Relaxed structures from a DFT study of an O vacancy holding one H in amorphous In-Ga oxide (In:Ga = 1:5)

They can include metastable forms and reference structures, such as a clean host or a free molecule. Learned potentials proposed many of the starting structures, and made any amorphous part.

A periodic cell (Ga60HIn12O107, charge +1), relaxed in HSE06:
180
Lattice="12.9408 0 0 0 12.9408 0 0 0 12.9408" pbc="T T T"
O 9.592 12.288 0.092
Ga 6.157 5.313 0.192
In 12.182 8.203 0.167
O 6.032 8.563 0.23
Ga 10.047 1.172 0.41
Ga 7.86 8.31 0.447
Ga 5.124 10.226 0.438
O 8.27 1.676 0.49
O 5.768 1.943 0.469
O 2.886 2.264 0.456
O 8.427 10.013 0.726
O 6.356 11.691 0.697
O 7.574 4.249 0.797
O 1.107 8.507 0.912
O 0.162 3.358 1.067
O -0.001 6.131 1.085
Ga 5.68 0.305 1.298
O 11.653 0.58 1.3
Ga 9.424 4.266 1.251
O 11.737 10.786 1.341
In 2.406 0.525 1.376
O 10.458 2.771 1.368
O 10.553 8.215 1.398
Ga 1.939 3.528 1.451
Ga 1.93 6.834 1.498
O 1.33 11.788 1.484
O 2.846 5.111 1.591
Ga 7.084 2.596 1.773
O 8.04 7.084 1.78
In 2.275 9.971 1.811
O 5.586 5.929 1.881
Ga 12.097 2.207 2.146
O 10.393 5.505 2.183
In 9.922 10.095 2.161
O 4.478 10.398 2.237
Ga 12.602 12.232 2.232
O 4.183 0.09 2.327
O 6.9 0.85 2.633
O 0.766 1.138 2.702
Ga 4.335 4.855 2.742
O 3.08 8.055 2.661
Ga 12.19 5.892 2.846
Ga 9.699 7.2 2.818
O 5.286 3.241 2.957
O 8.35 3.229 3.046
Ga 6.753 6.822 3.11
O 2.016 3.298 3.307
O 1.157 6.53 3.364
O 9.664 11.82 3.367
Ga 4.419 9.003 3.553
Ga 7.978 12.638 3.582
O 9.165 8.888 3.691
O 1.287 9.739 3.719
Ga 4.904 11.861 3.708
O 6.124 8.409 3.78
O 11.286 2.2 3.929
O 11.351 7.233 3.866
O 6.735 11.348 3.922
O 12.382 11.86 4.043
O 12.64 4.581 4.123
Ga 9.487 2.299 4.233
O 8.52 6.258 4.213
Ga 1.624 1.699 4.305
Ga 1.615 4.878 4.317
O 3.46 5.285 4.316
Ga 1.791 8.043 4.329
Ga 4.842 2.202 4.436
O 6.035 5.756 4.545
In 7.443 4.296 4.634
O 4.119 10.503 4.668
In 7.57 9.632 4.819
Ga 1.032 11.236 4.798
O 2.017 12.837 4.842
O 4.84 0.392 4.897
O 8.605 0.834 4.921
Ga 10.749 11.493 4.961
Ga 12.103 3.231 5.265
O 3.455 8.175 5.267
O 3.213 2.247 5.373
Ga 11.769 8.18 5.353
O 6.19 2.863 5.533
O 9.164 3.58 5.512
In 4.455 6.411 5.681
O 0.692 2.363 5.76
O 0.528 7.592 5.833
O 11.562 9.969 5.769
Ga 8.877 6.86 5.895
O 9.008 10.88 5.878
Ga 3.313 0.358 6.12
O 1.538 4.909 6.245
O 7.568 8.059 6.327
O 1.739 10.501 6.285
Ga 3.695 9.983 6.394
O 10.701 12.789 6.382
Ga 8.754 12.621 6.509
O 10.388 7.738 6.612
O 6.91 12.903 6.673
Ga 6.746 1.796 6.878
O 11.347 3.387 6.905
O 5.778 9.938 6.943
Ga 2.016 3.12 7.007
O 3.949 11.847 7.109
Ga 0.683 6.261 7.171
O 9.085 5.614 7.272
Ga 9.518 3.749 7.369
Ga 5.716 11.739 7.457
In 10.376 9.72 7.582
O 2.625 1.258 7.713
O 4.447 6.545 7.686
O 8.042 2.704 7.859
O 3.693 3.654 7.857
Ga 6.985 8.874 7.874
O 3.092 9.132 7.955
Ga 1.455 10.012 7.995
Ga 10.878 12.843 8.236
O 12.048 6.142 8.281
O 5.698 1.824 8.393
Ga 10.241 6.575 8.392
O 8.38 9.962 8.389
O 8.991 12.827 8.419
O 12.858 9.198 8.546
Ga 12.076 3.101 8.644
O 0.956 3.408 8.604
Ga 4.539 4.99 8.722
O 1.591 6.812 8.68
Ga 3.948 2.034 8.871
Ga 3.29 7.513 8.925
O 11.074 11.168 8.919
O 11.804 1.229 9.023
O 10.399 3.761 9.142
O 6.352 4.724 9.128
O 1.308 11.465 9.157
O 6.261 11.776 9.195
O 10.415 8.266 9.335
Ga 6.931 2.94 9.429
O 6.617 7.816 9.358
Ga 8.109 11.541 9.414
Ga 2.377 12.937 9.537
In 12.844 7.481 9.763
O 9.071 5.995 9.89
Ga 7.223 6.13 9.957
O 3.819 5.917 10.098
In 12.666 10.595 10.225
Ga 1.461 3.076 10.445
O 3.356 2.809 10.472
O 3.613 8.481 10.491
O 1.189 1.194 10.642
O 8.268 2.851 10.745
O 12.42 3.258 10.816
Ga 9.663 9.161 10.801
Ga 12.286 1.098 10.873
O 5.859 2.331 10.898
Ga 10.062 3.199 10.866
O 8.583 10.63 10.948
Ga 5.523 12.168 10.87
In 5.557 8.381 11.125
O 0.73 8.832 11.19
O 7.245 12.836 11.363
H 3.492 0.088 11.522
Ga 9.928 6.282 11.495
O 11.772 6.669 11.484
O 5.597 10.456 11.488
O 12.278 12.244 11.477
O 10.631 1.599 11.623
O 1.618 4.511 11.687
O 6.569 6.386 11.674
O 11.188 9.755 11.726
Ga 3.229 5.425 11.771
Ga 7.288 1.704 11.893
O 8.976 7.816 11.918
O 4.327 0.194 12.009
Ga 2.425 8.637 11.956
Ga 4.405 2.547 12.097
O 10.178 4.608 12.267
In 12.556 4.702 12.449
O 4.634 4.418 12.505
Ga 7.955 11.494 12.581
O 2.774 6.95 12.682
Ga 11.159 11.433 12.656
O 3.283 9.964 12.896

A periodic cell (Ga60HIn12O107, charge +1), relaxed in r2SCAN:
180
Lattice="12.9408 0 0 0 12.9408 0 0 0 12.9408" pbc="T T T"
In 12.124 8.146 0.084
O 6.245 8.633 0.072
Ga 6.181 5.299 0.208
O 9.717 12.282 0.204
Ga 10.11 1.179 0.403
Ga 8.089 8.316 0.358
Ga 5.501 10.298 0.381
O 8.32 1.677 0.471
O 5.777 1.937 0.492
O 2.917 2.352 0.525
O 6.562 11.762 0.718
O 1.094 8.479 0.808
O 8.479 10.04 0.772
O 7.564 4.222 0.852
O 0.015 6.149 1.041
Ga 5.485 0.229 1.217
O 0.214 3.441 1.173
Ga 9.439 4.243 1.189
In 2.538 0.489 1.338
O 11.748 0.619 1.277
O 10.525 2.781 1.335
O 10.454 8.185 1.3
O 11.775 10.729 1.343
Ga 1.94 6.836 1.459
Ga 1.993 3.514 1.602
O 2.85 5.141 1.638
In 2.224 10.005 1.644
O 8.052 7.072 1.713
O 1.346 11.846 1.67
Ga 7.146 2.472 1.766
O 5.554 5.997 1.835
O 4.396 10.276 1.83
O 10.413 5.478 2.133
Ga 12.15 2.221 2.181
In 9.949 10.072 2.217
Ga 12.576 12.228 2.22
O 4.228 0.164 2.606
O 6.862 0.778 2.613
O 3.064 8.096 2.612
O 0.839 1.246 2.752
Ga 4.356 4.938 2.809
Ga 12.208 5.855 2.783
Ga 9.691 7.158 2.785
O 8.37 3.127 3.047
Ga 6.761 6.869 3.026
O 5.228 3.304 3.113
O 1.15 6.553 3.32
Ga 4.455 9.139 3.329
O 9.677 11.812 3.418
O 2.197 3.321 3.469
O 1.279 9.785 3.634
Ga 7.98 12.625 3.563
O 11.383 7.253 3.746
O 9.129 8.849 3.72
O 6.081 8.427 3.772
O 11.28 2.168 3.94
O 6.726 11.377 4.04
Ga 5 12.141 3.988
O 12.677 4.564 4.09
O 12.379 11.952 4.05
O 8.576 6.197 4.154
Ga 1.814 8.093 4.229
Ga 9.481 2.225 4.273
Ga 1.655 4.96 4.311
Ga 1.634 1.702 4.386
O 3.48 5.465 4.362
O 6.064 5.78 4.433
O 4.115 10.604 4.482
Ga 4.742 2.382 4.643
In 7.439 4.272 4.561
Ga 1.057 11.303 4.697
O 8.547 0.788 4.983
In 7.536 9.601 4.951
Ga 10.767 11.496 4.99
O 2.073 12.888 4.99
O 4.891 0.586 5.217
Ga 12.092 3.232 5.246
Ga 11.796 8.173 5.244
O 3.451 8.303 5.21
O 9.143 3.538 5.505
In 4.628 6.647 5.602
O 3.156 2.275 5.723
O 6.17 2.994 5.673
O 11.616 9.957 5.687
O 0.671 2.387 5.816
Ga 8.954 6.78 5.839
O 0.565 7.635 5.755
O 9.045 10.794 5.999
O 1.538 4.977 6.217
Ga 3.543 9.989 6.196
O 1.693 10.528 6.205
O 7.579 7.864 6.337
Ga 3.321 0.339 6.37
O 10.69 12.781 6.41
O 10.476 7.656 6.531
Ga 8.752 12.548 6.571
O 6.931 12.85 6.821
Ga 6.75 1.757 6.869
O 11.324 3.309 6.891
O 6.172 9.889 6.853
Ga 1.993 3.308 6.975
O 4.051 11.663 7.037
Ga 0.678 6.337 7.106
O 9.128 5.534 7.227
Ga 9.508 3.673 7.358
Ga 5.798 11.571 7.485
O 4.436 6.591 7.617
In 10.572 9.602 7.566
O 8.072 2.615 7.893
Ga 7.208 8.757 7.93
O 3.076 9.155 7.853
Ga 1.399 9.977 7.905
O 3.635 3.685 7.954
O 2.89 0.865 8.199
O 12.095 5.969 8.177
Ga 10.898 12.791 8.262
O 5.713 1.813 8.407
Ga 10.289 6.433 8.35
O 12.804 9.127 8.394
O 9.012 12.793 8.482
Ga 12.091 3.036 8.603
O 0.983 3.308 8.588
O 1.596 6.813 8.633
Ga 4.573 5.067 8.663
O 8.729 9.481 8.664
Ga 3.275 7.559 8.843
O 11.079 11.113 8.926
O 11.838 1.18 9.022
Ga 4.02 2.138 8.956
O 6.35 4.702 9.084
O 1.203 11.422 9.061
O 10.44 3.719 9.156
O 6.344 11.45 9.251
Ga 6.917 2.923 9.434
O 6.551 7.761 9.363
O 10.662 7.983 9.398
In 12.774 7.37 9.693
O 9.046 5.894 9.835
Ga 8.069 11.969 9.806
Ga 2.29 12.761 9.76
Ga 7.218 6.093 9.967
O 3.892 5.989 10.075
H 5.845 11.129 10.062
In 12.636 10.511 10.208
O 3.523 8.533 10.42
Ga 1.468 3.028 10.461
Ga 9.537 9.155 10.477
O 1.201 1.117 10.646
O 3.332 2.688 10.567
O 8.197 2.944 10.783
Ga 12.286 1.061 10.885
O 5.794 2.276 10.917
Ga 10.007 3.179 10.863
O 12.497 3.153 10.87
O 8.513 10.616 10.999
In 5.45 8.285 11.12
O 0.594 8.716 11.103
O 7.617 12.932 11.31
Ga 9.95 6.258 11.403
O 11.803 6.524 11.481
O 5.208 10.524 11.452
Ga 3.621 11.604 11.485
O 12.293 12.195 11.474
O 10.594 1.561 11.572
O 1.637 4.575 11.586
O 11.095 9.713 11.623
Ga 3.25 5.46 11.73
O 6.548 6.348 11.67
O 8.989 7.808 11.744
Ga 7.263 1.698 11.899
Ga 2.279 8.611 11.862
Ga 4.399 2.605 12.195
O 10.142 4.58 12.239
O 4.634 4.455 12.498
In 12.591 4.658 12.454
O 2.682 10.289 12.484
Ga 11.176 11.324 12.626
Ga 8.103 11.574 12.614
O 2.879 7.016 12.661
O 4.03 12.807 12.879

A periodic cell (Ga60HIn12O107, charge +1), relaxed in HSE06:
180
Lattice="12.9408 0 0 0 12.9408 0 0 0 12.9408" pbc="T T T"
O 6.25 8.65 0.043
In 12.132 8.137 0.078
Ga 6.194 5.3 0.219
O 9.727 12.287 0.174
Ga 8.078 8.32 0.349
Ga 10.122 1.18 0.391
O 8.333 1.666 0.448
Ga 5.487 10.303 0.364
O 5.784 1.934 0.512
O 2.926 2.34 0.555
O 6.568 11.746 0.697
O 7.59 4.217 0.832
O 1.085 8.48 0.811
O 8.506 10.035 0.752
O 0.017 6.141 1.043
Ga 9.461 4.269 1.138
Ga 5.509 0.219 1.218
O 0.21 3.44 1.174
O 11.737 0.628 1.293
O 10.505 2.786 1.335
O 10.494 8.192 1.314
O 11.771 10.752 1.342
In 2.569 0.475 1.352
Ga 1.929 6.832 1.46
Ga 1.984 3.499 1.617
In 2.219 10.002 1.637
Ga 7.192 2.449 1.742
O 2.837 5.131 1.651
O 8.049 7.091 1.71
O 1.358 11.852 1.674
O 4.387 10.253 1.813
O 5.588 5.96 1.873
O 10.409 5.488 2.121
Ga 12.136 2.23 2.18
In 9.957 10.066 2.206
Ga 12.586 12.239 2.218
O 4.254 0.135 2.602
O 6.9 0.755 2.585
O 3.06 8.096 2.612
O 0.829 1.248 2.757
Ga 4.34 4.933 2.813
Ga 12.198 5.863 2.78
Ga 9.688 7.165 2.775
O 8.323 3.118 3.074
Ga 6.786 6.862 3.061
O 5.195 3.315 3.173
O 1.144 6.56 3.32
Ga 4.463 9.131 3.314
O 9.675 11.786 3.417
O 2.173 3.318 3.483
O 1.298 9.792 3.633
Ga 7.99 12.614 3.565
O 9.127 8.856 3.705
O 11.365 7.237 3.763
O 6.093 8.436 3.753
O 11.256 2.201 3.936
O 12.38 11.94 4.045
Ga 5 12.129 4.002
O 12.669 4.578 4.089
O 8.553 6.203 4.14
O 6.73 11.382 4.059
Ga 1.817 8.096 4.219
Ga 9.46 2.244 4.282
Ga 1.642 4.963 4.309
Ga 1.609 1.699 4.394
O 3.464 5.47 4.359
O 6.07 5.804 4.496
O 4.124 10.585 4.48
In 7.382 4.25 4.567
Ga 4.717 2.381 4.683
Ga 1.053 11.299 4.697
In 7.543 9.6 4.942
O 8.568 0.775 4.972
Ga 10.764 11.493 4.984
O 2.052 12.89 5.003
O 4.857 0.578 5.216
Ga 12.083 3.246 5.239
Ga 11.789 8.165 5.248
O 3.443 8.293 5.216
O 9.092 3.543 5.515
In 4.587 6.629 5.615
O 3.134 2.268 5.745
O 6.148 2.978 5.707
O 0.558 7.634 5.747
O 11.596 9.948 5.68
O 0.655 2.401 5.814
Ga 8.947 6.776 5.827
O 9.037 10.797 5.995
O 1.532 4.982 6.218
Ga 3.529 9.98 6.189
O 1.686 10.527 6.206
O 7.603 7.886 6.332
Ga 3.306 0.325 6.375
O 10.688 12.767 6.405
O 10.469 7.659 6.535
Ga 8.746 12.547 6.559
O 6.928 12.871 6.828
Ga 6.748 1.772 6.914
O 11.306 3.312 6.878
O 6.203 9.899 6.86
Ga 1.986 3.315 6.975
O 4.057 11.649 7.02
Ga 0.678 6.347 7.102
O 9.139 5.545 7.22
Ga 9.499 3.687 7.358
Ga 5.803 11.572 7.473
O 4.425 6.581 7.623
In 10.567 9.612 7.554
O 8.069 2.637 7.915
Ga 7.228 8.763 7.925
O 3.068 9.15 7.851
Ga 1.397 9.973 7.905
O 3.626 3.682 7.971
O 2.911 0.842 8.21
O 12.099 5.99 8.168
Ga 10.297 6.453 8.332
Ga 10.895 12.785 8.251
O 5.716 1.835 8.447
O 12.8 9.129 8.393
O 9.013 12.778 8.47
Ga 12.086 3.023 8.581
O 0.976 3.292 8.584
O 1.589 6.827 8.628
Ga 4.57 5.063 8.673
O 8.754 9.459 8.665
Ga 3.27 7.553 8.845
O 11.092 11.109 8.905
O 11.823 1.178 9.013
Ga 4.011 2.135 8.963
O 10.453 3.721 9.148
O 6.347 4.722 9.101
O 1.207 11.408 9.067
O 6.339 11.463 9.244
O 6.564 7.773 9.364
O 10.671 7.968 9.418
Ga 6.918 2.953 9.457
In 12.775 7.381 9.687
O 9.047 5.905 9.827
Ga 8.064 11.975 9.8
Ga 2.283 12.754 9.764
Ga 7.224 6.108 9.979
H 5.838 11.147 10.048
O 3.868 5.97 10.074
In 12.633 10.509 10.199
O 3.536 8.507 10.427
Ga 1.469 3.019 10.459
Ga 9.55 9.158 10.482
O 1.192 1.115 10.628
O 3.334 2.661 10.583
O 8.221 2.931 10.776
Ga 12.286 1.059 10.871
O 5.812 2.318 10.95
Ga 10.026 3.186 10.853
O 12.506 3.158 10.876
O 8.524 10.623 10.983
In 5.465 8.309 11.1
O 0.603 8.72 11.089
O 7.614 12.93 11.302
Ga 9.975 6.274 11.375
O 5.198 10.525 11.437
O 11.827 6.527 11.484
Ga 3.615 11.603 11.493
O 12.29 12.193 11.458
O 10.613 1.575 11.571
O 1.65 4.556 11.589
O 11.109 9.715 11.619
Ga 3.251 5.459 11.736
O 6.542 6.352 11.677
O 9.005 7.81 11.748
Ga 7.279 1.696 11.885
Ga 2.28 8.605 11.857
Ga 4.407 2.616 12.217
O 10.158 4.595 12.215
In 12.62 4.659 12.447
O 4.635 4.466 12.518
O 2.689 10.274 12.486
Ga 11.185 11.325 12.62
Ga 8.114 11.57 12.604
O 2.85 7.005 12.662
O 4.041 12.791 12.892
